Relaxed structures: P21/m MoTe2(001) on Pm-3m Ca3BiN(110)

6 cells of MoTe2(001) on 4 of Ca3BiN(110), with [010] along [1-10]; the film is strained by +2.7% and −1.4% in the plane and −0.5% along its normal. The learned potential PET-MAD placed the film on the substrate, for up to three pairs of terminations. DFT then relaxed up to 6 Å on each side of the interface, with the rest of the substrate held and the rest of the film rigid, and the same atoms of each slab alone.

The interface (28 Bi, 84 Ca, 24 Mo, 28 N and 48 Te atoms), relaxed in r2SCAN+rVV10:
212
Lattice="0 6.897 0 -19.5077 0 0 0 0 50.4" pbc="T T F"
Ca -17.073 5.337 6.886
Ca -12.195 5.337 6.886
Ca -7.319 5.337 6.886
Ca -2.442 5.337 6.886
Ca -14.63 3.282 8.205
Ca -9.753 3.282 8.205
Ca -4.876 3.282 8.205
Ca 0.001 3.282 8.205
N -17.073 3.603 8.244
N -12.196 3.603 8.244
N -7.319 3.603 8.244
N -2.442 3.603 8.244
Bi -14.633 6.813 8.238
Bi -9.756 6.813 8.238
Bi -4.879 6.813 8.238
Bi -0.002 6.813 8.238
Ca -17.068 1.623 9.768
Ca -12.191 1.623 9.768
Ca -7.314 1.623 9.768
Ca -2.437 1.623 9.768
Ca -17.068 5.089 10.076
Ca -12.191 5.089 10.076
Ca -7.314 5.089 10.076
Ca -2.437 5.089 10.076
N -17.071 0.005 11.676
Ca -14.63 0.014 11.659
N -12.194 0.005 11.676
Ca -9.753 0.014 11.659
N -7.317 0.005 11.676
Ca -4.876 0.014 11.659
N -2.44 0.005 11.676
Ca 0.001 0.014 11.659
Bi -14.633 3.398 11.674
Bi -9.756 3.398 11.674
Bi -4.88 3.398 11.674
Bi -0.003 3.398 11.674
Ca -17.069 1.724 13.367
Ca -12.192 1.724 13.367
Ca -7.315 1.724 13.367
Ca -2.438 1.724 13.367
Ca -17.069 5.173 13.367
Ca -12.192 5.173 13.367
Ca -7.315 5.173 13.367
Ca -2.438 5.173 13.367
Bi -14.631 0 15.091
Bi -9.754 0 15.091
Bi -4.877 0 15.091
Bi 0 0 15.091
N -17.069 3.449 15.091
Ca -14.631 3.449 15.091
N -12.192 3.449 15.091
Ca -9.754 3.449 15.091
N -7.315 3.449 15.091
Ca -4.877 3.449 15.091
N -2.438 3.449 15.091
Ca 0 3.449 15.091
Ca -17.069 1.724 16.815
Ca -12.192 1.724 16.815
Ca -7.315 1.724 16.815
Ca -2.438 1.724 16.815
Ca -17.069 5.173 16.815
Ca -12.192 5.173 16.815
Ca -7.315 5.173 16.815
Ca -2.438 5.173 16.815
N -17.069 0 18.54
Ca -14.631 0 18.54
N -12.192 0 18.54
Ca -9.754 0 18.54
N -7.315 0 18.54
Ca -4.877 0 18.54
N -2.438 0 18.54
Ca 0 0 18.54
Bi -14.631 3.449 18.54
Bi -9.754 3.449 18.54
Bi -4.877 3.449 18.54
Bi 0 3.449 18.54
Ca -17.069 1.724 20.264
Ca -12.192 1.724 20.264
Ca -7.315 1.724 20.264
Ca -2.438 1.724 20.264
Ca -17.069 5.173 20.264
Ca -12.192 5.173 20.264
Ca -7.315 5.173 20.264
Ca -2.438 5.173 20.264
Bi -14.631 0 21.988
Bi -9.754 0 21.988
Bi -4.877 0 21.988
Bi 0 0 21.988
N -17.069 3.449 21.988
Ca -14.631 3.449 21.988
N -12.192 3.449 21.988
Ca -9.754 3.449 21.988
N -7.315 3.449 21.988
Ca -4.877 3.449 21.988
N -2.438 3.449 21.988
Ca 0 3.449 21.988
Ca -17.069 1.724 23.712
Ca -12.192 1.724 23.712
Ca -7.315 1.724 23.712
Ca -2.438 1.724 23.712
Ca -17.069 5.173 23.712
Ca -12.192 5.173 23.712
Ca -7.315 5.173 23.712
Ca -2.438 5.173 23.712
N -17.072 0.003 25.382
Ca -14.636 0.023 25.428
N -12.193 0.008 25.368
Ca -9.748 0.029 25.419
N -7.311 0.007 25.383
Ca -4.88 0.018 25.442
Ca 0 0.017 25.441
Bi -19.505 3.417 25.408
Bi -14.635 3.419 25.395
Bi -9.748 3.421 25.391
Bi -4.884 3.418 25.412
N -2.442 6.894 25.388
Ca -12.184 5.092 26.992
Ca -17.056 5.114 27.072
Ca -7.334 5.12 27.07
Ca -2.445 5.092 27.05
Ca -17.064 1.661 27.338
Ca -12.19 1.667 27.301
Ca -7.321 1.679 27.332
Ca -2.446 1.65 27.366
Bi -14.653 6.82 28.731
Bi -9.74 6.841 28.704
N -17.046 3.601 28.837
N -12.185 3.624 28.782
N -7.35 3.625 28.848
N -2.443 3.587 28.82
Bi -19.495 6.778 28.757
Bi -4.887 6.791 28.779
Ca -19.484 3.295 29.023
Ca -14.605 3.269 29.032
Ca -9.774 3.252 29.067
Ca -4.915 3.306 29.054
Ca -12.177 5.494 30.109
Ca -2.428 5.328 30.286
Ca -7.407 5.401 30.325
Ca -17.01 5.323 30.354
Te -18.857 0.694 32.684
Te -12.342 0.676 32.705
Te -5.848 0.695 32.684
Te -18.947 4.133 32.696
Te -5.78 4.093 32.713
Te -12.372 4.087 32.778
Te -15.559 2.412 33.233
Te -9.064 2.414 33.232
Te -2.563 2.418 33.261
Te -9.055 5.829 33.264
Te -15.555 5.852 33.276
Te -2.553 5.88 33.366
Mo -6.552 2.39 34.644
Mo -0.042 2.391 34.644
Mo -6.527 5.861 34.627
Mo -0.037 5.892 34.65
Mo -13.054 2.362 34.662
Mo -13.041 5.869 34.665
Mo -17.177 0.693 34.791
Mo -10.66 0.673 34.798
Mo -4.179 0.711 34.813
Mo -17.183 4.123 34.778
Mo -10.669 4.12 34.827
Mo -4.162 4.124 34.835
Te -14.665 0.676 36.193
Te -8.144 0.675 36.167
Te -1.643 0.703 36.202
Te -14.668 4.119 36.17
Te -8.134 4.13 36.166
Te -1.63 4.132 36.191
Te -17.867 2.409 36.736
Te -17.859 5.856 36.733
Te -11.364 2.389 36.754
Te -4.894 2.413 36.766
Te -11.364 5.854 36.758
Te -4.883 5.871 36.751
Te -15.194 2.433 39.705
Te -8.691 2.433 39.705
Te -2.188 2.433 39.705
Te -15.194 5.882 39.705
Te -8.691 5.882 39.705
Te -2.188 5.882 39.705
Te -18.477 0.711 40.317
Te -11.974 0.711 40.317
Te -5.472 0.711 40.317
Te -18.477 4.159 40.317
Te -11.974 4.159 40.317
Te -5.472 4.159 40.317
Mo -14.499 0.712 41.651
Mo -7.996 0.712 41.651
Mo -1.494 0.712 41.651
Mo -14.499 4.161 41.651
Mo -7.996 4.161 41.651
Mo -1.494 4.161 41.651
Mo -16.848 2.44 41.837
Mo -10.345 2.44 41.837
Mo -3.842 2.44 41.837
Mo -16.848 5.888 41.837
Mo -10.345 5.888 41.837
Mo -3.842 5.888 41.837
Te -19.376 2.441 43.2
Te -12.874 2.441 43.2
Te -6.371 2.441 43.2
Te -19.376 5.89 43.2
Te -12.874 5.89 43.2
Te -6.371 5.89 43.2
Te -16.142 0.715 43.783
Te -9.64 0.715 43.783
Te -3.137 0.715 43.783
Te -16.142 4.163 43.783
Te -9.64 4.163 43.783
Te -3.137 4.163 43.783

The strained slab of P21/m MoTe2(001) alone (24 Mo and 48 Te atoms), relaxed in r2SCAN+rVV10:
72
Lattice="0 6.897 0 -19.5077 0 0 0 0 24" pbc="T T F"
Te -18.975 0.813 6.421
Te -12.473 0.814 6.422
Te -5.97 0.815 6.421
Te -18.974 4.261 6.421
Te -12.471 4.263 6.421
Te -5.969 4.263 6.421
Te -15.678 2.537 6.986
Te -9.174 2.538 6.985
Te -2.672 2.539 6.985
Te -15.677 5.986 6.986
Te -9.175 5.987 6.986
Te -2.672 5.988 6.985
Mo -13.154 2.539 8.365
Mo -6.651 2.539 8.365
Mo -0.148 2.537 8.365
Mo -13.153 5.986 8.365
Mo -6.65 5.988 8.364
Mo -0.148 5.986 8.365
Mo -17.295 0.812 8.543
Mo -10.793 0.814 8.544
Mo -4.289 0.815 8.543
Mo -17.294 4.261 8.543
Mo -10.791 4.262 8.543
Mo -4.288 4.263 8.543
Te -14.763 0.813 9.878
Te -8.261 0.814 9.878
Te -1.759 0.813 9.878
Te -14.765 4.263 9.88
Te -8.261 4.263 9.879
Te -1.759 4.261 9.879
Te -17.986 2.537 10.481
Te -11.485 2.538 10.481
Te -4.981 2.539 10.481
Te -17.986 5.985 10.481
Te -11.484 5.986 10.481
Te -4.981 5.987 10.481
Te -15.308 2.535 13.399
Te -8.806 2.535 13.399
Te -2.303 2.535 13.399
Te -15.308 5.984 13.399
Te -8.806 5.984 13.399
Te -2.303 5.984 13.399
Te -18.592 0.813 14.011
Te -12.089 0.813 14.011
Te -5.587 0.813 14.011
Te -18.592 4.261 14.011
Te -12.089 4.261 14.011
Te -5.587 4.261 14.011
Mo -14.613 0.814 15.345
Mo -8.111 0.814 15.345
Mo -1.608 0.814 15.345
Mo -14.613 4.263 15.345
Mo -8.111 4.263 15.345
Mo -1.608 4.263 15.345
Mo -16.962 2.541 15.531
Mo -10.46 2.541 15.531
Mo -3.957 2.541 15.531
Mo -16.962 5.99 15.531
Mo -10.46 5.99 15.531
Mo -3.957 5.99 15.531
Te -19.491 2.543 16.893
Te -12.989 2.543 16.893
Te -6.486 2.543 16.893
Te -19.491 5.992 16.893
Te -12.989 5.992 16.893
Te -6.486 5.992 16.893
Te -16.257 0.817 17.476
Te -9.754 0.817 17.476
Te -3.252 0.817 17.476
Te -16.257 4.265 17.476
Te -9.754 4.265 17.476
Te -3.252 4.265 17.476

The interface (28 Bi, 84 Ca, 24 Mo, 28 N and 48 Te atoms), relaxed in r2SCAN+rVV10:
212
Lattice="0 6.897 0 -19.5077 0 0 0 0 50.4" pbc="T T F"
Ca -17.073 5.337 6.886
Ca -12.195 5.337 6.886
Ca -7.319 5.337 6.886
Ca -2.442 5.337 6.886
Ca -14.63 3.282 8.204
Ca -9.753 3.282 8.204
Ca -4.876 3.282 8.204
Ca 0.001 3.282 8.204
N -17.073 3.603 8.244
N -12.196 3.603 8.244
N -7.319 3.603 8.244
N -2.442 3.603 8.244
Bi -14.633 6.813 8.238
Bi -9.756 6.813 8.238
Bi -4.879 6.813 8.238
Bi -0.002 6.813 8.238
Ca -17.068 1.623 9.768
Ca -12.191 1.623 9.768
Ca -7.314 1.623 9.768
Ca -2.437 1.623 9.768
Ca -17.068 5.089 10.076
Ca -12.191 5.089 10.076
Ca -7.314 5.089 10.076
Ca -2.437 5.089 10.076
N -17.071 0.005 11.676
Ca -14.63 0.014 11.659
N -12.194 0.005 11.676
Ca -9.753 0.014 11.659
N -7.317 0.005 11.676
Ca -4.876 0.014 11.659
N -2.44 0.005 11.676
Ca 0.001 0.014 11.659
Bi -14.633 3.398 11.674
Bi -9.756 3.398 11.674
Bi -4.88 3.398 11.674
Bi -0.003 3.398 11.674
Ca -17.069 1.724 13.366
Ca -12.192 1.724 13.366
Ca -7.315 1.724 13.366
Ca -2.438 1.724 13.366
Ca -17.069 5.173 13.366
Ca -12.192 5.173 13.366
Ca -7.315 5.173 13.366
Ca -2.438 5.173 13.366
Bi -14.631 0 15.091
Bi -9.754 0 15.091
Bi -4.877 0 15.091
Bi 0 0 15.091
N -17.069 3.449 15.091
Ca -14.631 3.449 15.091
N -12.192 3.449 15.091
Ca -9.754 3.449 15.091
N -7.315 3.449 15.091
Ca -4.877 3.449 15.091
N -2.438 3.449 15.091
Ca 0 3.449 15.091
Ca -17.069 1.724 16.815
Ca -12.192 1.724 16.815
Ca -7.315 1.724 16.815
Ca -2.438 1.724 16.815
Ca -17.069 5.173 16.815
Ca -12.192 5.173 16.815
Ca -7.315 5.173 16.815
Ca -2.438 5.173 16.815
N -17.069 0 18.539
Ca -14.631 0 18.539
N -12.192 0 18.539
Ca -9.754 0 18.539
N -7.315 0 18.539
Ca -4.877 0 18.539
N -2.438 0 18.539
Ca 0 0 18.539
Bi -14.631 3.449 18.539
Bi -9.754 3.449 18.539
Bi -4.877 3.449 18.539
Bi 0 3.449 18.539
Ca -17.069 1.724 20.263
Ca -12.192 1.724 20.263
Ca -7.315 1.724 20.263
Ca -2.438 1.724 20.263
Ca -17.069 5.173 20.263
Ca -12.192 5.173 20.263
Ca -7.315 5.173 20.263
Ca -2.438 5.173 20.263
Bi -14.631 0 21.988
Bi -9.754 0 21.988
Bi -4.877 0 21.988
Bi 0 0 21.988
N -17.069 3.449 21.988
Ca -14.631 3.449 21.988
N -12.192 3.449 21.988
Ca -9.754 3.449 21.988
N -7.315 3.449 21.988
Ca -4.877 3.449 21.988
N -2.438 3.449 21.988
Ca 0 3.449 21.988
Ca -17.069 1.724 23.712
Ca -12.192 1.724 23.712
Ca -7.315 1.724 23.712
Ca -2.438 1.724 23.712
Ca -17.069 5.173 23.712
Ca -12.192 5.173 23.712
Ca -7.315 5.173 23.712
Ca -2.438 5.173 23.712
Ca -14.628 0.017 25.441
N -12.194 0.004 25.385
Ca -9.758 0.025 25.42
N -7.317 0.005 25.369
Ca -4.874 0.025 25.421
N -2.436 0.002 25.382
Ca -0.002 0.016 25.443
Bi -14.623 3.417 25.413
Bi -9.758 3.421 25.391
Bi -4.874 3.42 25.392
Bi -0.005 3.417 25.41
N -17.068 6.891 25.388
Ca -7.32 5.085 26.999
Ca -17.07 5.087 27.056
Ca -12.165 5.111 27.074
Ca -2.46 5.11 27.074
Ca -12.174 1.676 27.333
Ca -7.322 1.673 27.299
Ca -2.446 1.668 27.332
Ca -17.072 1.648 27.369
Bi -9.768 6.83 28.718
Bi -4.857 6.827 28.708
N -17.067 3.575 28.822
N -7.315 3.62 28.796
Bi -14.624 6.781 28.768
Bi -0.011 6.774 28.771
N -12.161 3.614 28.856
N -2.471 3.604 28.851
Ca -14.586 3.29 29.05
Ca -0.039 3.295 29.049
Ca -9.729 3.241 29.122
Ca -4.904 3.233 29.085
Ca -7.303 5.508 30.108
Ca -17.061 5.3 30.297
Ca -12.126 5.394 30.33
Ca -2.531 5.355 30.342
Te -13.829 0.73 32.669
Te -7.36 0.709 32.69
Te -0.817 0.72 32.695
Te -13.897 4.132 32.693
Te -0.723 4.159 32.711
Te -7.332 4.117 32.788
Te -10.631 2.447 33.225
Te -4.141 2.438 33.227
Te -17.132 2.449 33.255
Te -10.64 5.865 33.272
Te -4.139 5.88 33.256
Te -17.148 5.916 33.363
Mo -13.145 2.423 34.638
Mo -13.169 5.9 34.621
Mo -6.636 2.375 34.66
Mo -0.139 2.421 34.657
Mo -6.654 5.922 34.66
Mo -0.142 5.918 34.666
Mo -15.506 0.747 34.795
Mo -9.034 0.703 34.787
Mo -2.516 0.713 34.78
Mo -9.027 4.149 34.825
Mo -15.529 4.151 34.812
Mo -2.514 4.16 34.766
Te -18.03 0.734 36.21
Te -11.546 0.71 36.167
Te -5.027 0.704 36.194
Te -18.041 4.16 36.202
Te -11.555 4.163 36.164
Te -5.037 4.153 36.161
Te -8.34 2.415 36.75
Te -1.861 2.439 36.727
Te -14.83 5.901 36.737
Te -1.865 5.884 36.732
Te -14.821 2.445 36.755
Te -8.342 5.888 36.752
Te -18.667 2.466 39.707
Te -12.165 2.466 39.707
Te -5.662 2.466 39.707
Te -18.667 5.915 39.707
Te -12.165 5.915 39.707
Te -5.662 5.915 39.707
Te -15.397 0.736 40.324
Te -8.895 0.736 40.324
Te -2.392 0.736 40.324
Te -15.397 4.185 40.324
Te -8.895 4.185 40.324
Te -2.392 4.185 40.324
Mo -19.367 0.739 41.651
Mo -12.865 0.739 41.651
Mo -6.362 0.739 41.651
Mo -19.367 4.187 41.651
Mo -12.865 4.187 41.651
Mo -6.362 4.187 41.651
Mo -17.019 2.461 41.845
Mo -10.516 2.461 41.845
Mo -4.014 2.461 41.845
Mo -17.019 5.91 41.845
Mo -10.516 5.91 41.845
Mo -4.014 5.91 41.845
Te -14.491 2.461 43.202
Te -7.989 2.461 43.202
Te -1.486 2.461 43.202
Te -14.491 5.909 43.202
Te -7.989 5.909 43.202
Te -1.486 5.909 43.202
Te -17.729 0.738 43.789
Te -11.226 0.738 43.789
Te -4.724 0.738 43.789
Te -17.729 4.187 43.789
Te -11.226 4.187 43.789
Te -4.724 4.187 43.789

The strained slab of P21/m MoTe2(001) alone (24 Mo and 48 Te atoms), relaxed in r2SCAN+rVV10:
72
Lattice="0 6.897 0 -19.5077 0 0 0 0 24" pbc="T T F"
Te -13.925 0.837 6.431
Te -7.423 0.837 6.431
Te -0.92 0.837 6.431
Te -13.925 4.286 6.431
Te -7.423 4.286 6.431
Te -0.92 4.285 6.431
Te -17.236 2.561 6.993
Te -10.733 2.561 6.992
Te -4.23 2.561 6.993
Te -17.236 6.01 6.992
Te -10.734 6.01 6.991
Te -4.231 6.009 6.991
Mo -13.251 2.562 8.379
Mo -6.75 2.561 8.378
Mo -0.247 2.561 8.379
Mo -13.25 6.01 8.379
Mo -6.748 6.01 8.379
Mo -0.245 6.009 8.38
Mo -15.612 0.837 8.541
Mo -9.11 0.837 8.54
Mo -2.606 0.837 8.541
Mo -15.612 4.286 8.541
Mo -9.11 4.286 8.54
Mo -2.607 4.285 8.541
Te -18.134 0.837 9.89
Te -11.631 0.838 9.89
Te -5.128 0.838 9.889
Te -18.133 4.284 9.891
Te -11.631 4.285 9.89
Te -5.129 4.284 9.889
Te -14.95 2.562 10.486
Te -8.448 2.561 10.485
Te -1.945 2.561 10.486
Te -14.949 6.01 10.486
Te -8.446 6.01 10.485
Te -1.943 6.009 10.486
Te -18.75 2.565 13.393
Te -12.247 2.565 13.393
Te -5.745 2.565 13.393
Te -18.75 6.013 13.393
Te -12.247 6.013 13.393
Te -5.745 6.013 13.393
Te -15.48 0.835 14.01
Te -8.977 0.835 14.01
Te -2.474 0.835 14.01
Te -15.48 4.283 14.01
Te -8.977 4.283 14.01
Te -2.474 4.283 14.01
Mo -19.45 0.837 15.337
Mo -12.947 0.837 15.337
Mo -6.444 0.837 15.337
Mo -19.45 4.286 15.337
Mo -12.947 4.286 15.337
Mo -6.444 4.286 15.337
Mo -17.101 2.56 15.531
Mo -10.599 2.56 15.531
Mo -4.096 2.56 15.531
Mo -17.101 6.008 15.531
Mo -10.599 6.008 15.531
Mo -4.096 6.008 15.531
Te -14.574 2.559 16.888
Te -8.071 2.559 16.888
Te -1.569 2.559 16.888
Te -14.574 6.008 16.888
Te -8.071 6.008 16.888
Te -1.569 6.008 16.888
Te -17.811 0.837 17.475
Te -11.309 0.837 17.475
Te -4.806 0.837 17.475
Te -17.811 4.285 17.475
Te -11.309 4.285 17.475
Te -4.806 4.285 17.475
